Relaxed structures: Fm-3m Ir(100) on Cmc21 WP2(010)

11 cells of Ir(100) on 5 of WP2(010), with [01-3] along [10-1]; the film is strained by +0.6% and −3.0% in the plane and +1.0% along its normal. The learned potential PET-MAD placed the film on the substrate, for up to three pairs of terminations. DFT then relaxed up to 6 Å on each side of the interface, with the rest of the substrate held and the rest of the film rigid, and the same atoms of each slab alone.

The interface (Ir77P60W30), relaxed in r2SCAN+rVV10:
167
Lattice="3.1716 4.9722 0 -12.6863 4.9722 0 0 0 43.2" pbc="T T F"
P -7.925 3.789 7.176
P -4.753 3.789 7.176
P -1.582 3.789 7.176
P 1.59 3.789 7.176
P -7.925 8.761 7.176
P -11.097 5.537 8.544
P -7.925 5.537 8.544
P -4.753 5.537 8.544
P -1.582 5.537 8.544
P 1.59 5.537 8.544
W -6.339 2.5 8.584
W -3.168 2.5 8.584
W 0.004 2.5 8.584
W -9.511 7.472 8.584
W -6.339 7.472 8.584
P -4.753 3.082 10.319
P -1.582 3.082 10.319
P 1.59 3.082 10.319
P -7.925 8.055 10.319
P -4.753 8.055 10.319
W -12.683 4.971 10.482
W -9.511 4.971 10.482
W -6.34 4.971 10.482
W -3.168 4.971 10.482
W 0.003 4.971 10.482
P -1.583 1.459 11.717
P -11.098 6.431 11.717
P -7.927 6.431 11.717
P -4.755 6.431 11.717
P -1.583 6.431 11.717
P -9.515 3.981 12.809
P -6.343 3.981 12.809
P -3.172 3.981 12.809
P 0 3.981 12.809
P -9.515 8.953 12.809
W -4.757 2.482 14.008
W -1.586 2.482 14.008
W -11.101 7.455 14.008
W -7.929 7.455 14.008
W -4.757 7.455 14.008
P 0 0.583 14.272
P -9.515 5.555 14.272
P -6.343 5.555 14.272
P -3.172 5.555 14.272
P 0 5.555 14.272
P -6.343 3.069 15.822
P -3.172 3.069 15.822
P 0 3.069 15.822
P -9.515 8.041 15.822
P -6.343 8.041 15.822
W -11.101 4.968 16.087
W -7.929 4.968 16.087
W -4.757 4.968 16.087
W -1.586 4.968 16.087
W 1.586 4.968 16.087
P -3.172 1.495 17.285
P 0 1.495 17.285
P -9.515 6.467 17.285
P -6.343 6.467 17.285
P -3.172 6.467 17.285
P -1.595 3.941 18.362
P -7.927 3.968 18.394
P -4.772 3.961 18.387
P 1.589 3.952 18.361
P -7.921 8.922 18.369
W -3.178 2.467 19.605
W -0.01 2.47 19.588
W -9.508 7.444 19.576
W -6.341 7.447 19.628
W -3.184 7.44 19.59
P -11.088 5.545 19.805
P -1.601 5.543 19.782
P 1.587 5.545 19.806
P -7.903 5.545 19.875
P -4.782 5.534 19.863
P -4.803 3.136 21.418
P 1.589 3.133 21.352
P -7.928 8.12 21.408
P -7.904 3.107 21.458
P -1.56 3.06 21.456
W 0.027 4.943 21.544
W 0.015 0.03 21.566
W -9.482 4.983 21.609
W -3.131 4.95 21.564
W -6.314 4.974 21.692
P -1.503 6.4 22.68
P -11.05 6.47 22.68
P -4.654 6.408 22.869
P -1.762 1.439 23.006
P -8.283 6.684 23.017
Ir 0.105 0.932 24.282
Ir -2.839 5.46 24.325
Ir -6.461 6.343 24.308
Ir -1.285 3.274 24.503
Ir -5.073 4.109 24.531
Ir 0.97 4.551 24.468
Ir -8.823 4.965 24.499
Ir -7.907 8.658 24.494
Ir -3.574 1.907 24.569
Ir -10.173 7.313 24.558
Ir -4.161 7.8 24.594
Ir -1.702 1.439 26.424
Ir -5.465 2.336 26.433
Ir 0.589 2.775 26.409
Ir -3.163 3.726 26.409
Ir -6.906 4.621 26.433
Ir -0.853 5.039 26.424
Ir -10.658 5.486 26.415
Ir -4.605 5.946 26.429
Ir -8.33 6.856 26.429
Ir -6.056 8.191 26.438
Ir -9.791 9.15 26.402
Ir -3.587 1.893 28.349
Ir -1.284 3.239 28.344
Ir 1.024 4.603 28.33
Ir -8.78 5.051 28.34
Ir -2.719 5.505 28.345
Ir -10.225 7.317 28.333
Ir -4.17 7.76 28.343
Ir -7.92 8.666 28.338
Ir 0.168 0.983 28.356
Ir -5.029 4.147 28.35
Ir -6.473 6.409 28.376
Ir -1.717 1.435 30.286
Ir -5.465 2.339 30.286
Ir 0.59 2.791 30.286
Ir -3.159 3.695 30.286
Ir -6.907 4.599 30.286
Ir -0.852 5.051 30.286
Ir -10.655 5.503 30.286
Ir -4.6 5.955 30.286
Ir -8.348 6.859 30.286
Ir -6.042 8.215 30.286
Ir -9.79 9.119 30.286
Ir 0.159 0.982 32.234
Ir -3.589 1.886 32.234
Ir -1.283 3.242 32.234
Ir -5.031 4.146 32.234
Ir 1.024 4.598 32.234
Ir -8.779 5.05 32.234
Ir -2.724 5.502 32.234
Ir -6.473 6.406 32.234
Ir -10.221 7.31 32.234
Ir -4.166 7.762 32.234
Ir -7.914 8.666 32.234
Ir -1.713 1.433 34.176
Ir -5.461 2.337 34.176
Ir 0.594 2.789 34.176
Ir -3.154 3.693 34.176
Ir -6.903 4.597 34.176
Ir -0.848 5.049 34.176
Ir -10.651 5.501 34.176
Ir -4.596 5.953 34.176
Ir -8.344 6.857 34.176
Ir -6.038 8.213 34.176
Ir -9.786 9.117 34.176
Ir 0.165 0.98 36.027
Ir -3.583 1.884 36.027
Ir -1.277 3.24 36.027
Ir -5.025 4.144 36.027
Ir 1.03 4.596 36.027
Ir -8.773 5.048 36.027
Ir -2.718 5.5 36.027
Ir -6.466 6.404 36.027
Ir -10.215 7.308 36.027
Ir -4.16 7.76 36.027
Ir -7.908 8.664 36.027

The strained slab of Fm-3m Ir(100) alone (Ir77), relaxed in r2SCAN+rVV10:
77
Lattice="3.1716 4.9722 0 -12.6863 4.9722 0 0 0 25.6" pbc="T T F"
Ir 0.163 0.952 7.068
Ir -3.586 1.856 7.068
Ir -1.279 3.212 7.068
Ir -5.027 4.117 7.068
Ir 1.027 4.569 7.068
Ir -8.776 5.021 7.068
Ir -2.721 5.473 7.068
Ir -6.469 6.377 7.068
Ir -10.217 7.281 7.068
Ir -4.162 7.733 7.068
Ir -7.911 8.637 7.068
Ir -1.711 1.404 8.914
Ir -5.46 2.308 8.914
Ir 0.595 2.76 8.914
Ir -3.153 3.665 8.914
Ir -6.901 4.569 8.914
Ir -0.846 5.021 8.914
Ir -10.649 5.473 8.914
Ir -4.594 5.925 8.914
Ir -8.343 6.829 8.914
Ir -6.036 8.185 8.914
Ir -9.784 9.089 8.914
Ir 0.163 0.952 10.862
Ir -3.585 1.857 10.862
Ir -1.279 3.212 10.862
Ir -5.027 4.117 10.862
Ir 1.028 4.569 10.862
Ir -8.775 5.021 10.862
Ir -2.72 5.473 10.862
Ir -6.468 6.377 10.862
Ir -10.217 7.281 10.862
Ir -4.162 7.733 10.862
Ir -7.91 8.637 10.862
Ir -1.712 1.405 12.8
Ir -5.46 2.309 12.8
Ir 0.595 2.761 12.8
Ir -3.154 3.665 12.8
Ir -6.902 4.569 12.8
Ir -0.847 5.021 12.8
Ir -10.65 5.473 12.8
Ir -4.595 5.925 12.8
Ir -8.343 6.829 12.8
Ir -6.037 8.185 12.8
Ir -9.785 9.089 12.8
Ir 0.164 0.952 14.748
Ir -3.584 1.856 14.748
Ir -1.278 3.212 14.748
Ir -5.026 4.116 14.748
Ir 1.029 4.568 14.748
Ir -8.774 5.02 14.748
Ir -2.72 5.472 14.748
Ir -6.468 6.376 14.748
Ir -10.216 7.28 14.748
Ir -4.161 7.732 14.748
Ir -7.909 8.636 14.748
Ir -1.708 1.403 16.689
Ir -5.456 2.307 16.689
Ir 0.599 2.759 16.689
Ir -3.149 3.663 16.689
Ir -6.898 4.567 16.689
Ir -0.843 5.019 16.689
Ir -10.646 5.471 16.689
Ir -4.591 5.923 16.689
Ir -8.339 6.827 16.689
Ir -6.033 8.183 16.689
Ir -9.781 9.087 16.689
Ir 0.17 0.95 18.541
Ir -3.578 1.854 18.541
Ir -1.272 3.21 18.541
Ir -5.02 4.114 18.541
Ir 1.035 4.566 18.541
Ir -8.768 5.018 18.541
Ir -2.713 5.47 18.541
Ir -6.461 6.374 18.541
Ir -10.21 7.278 18.541
Ir -4.155 7.73 18.541
Ir -7.903 8.634 18.541
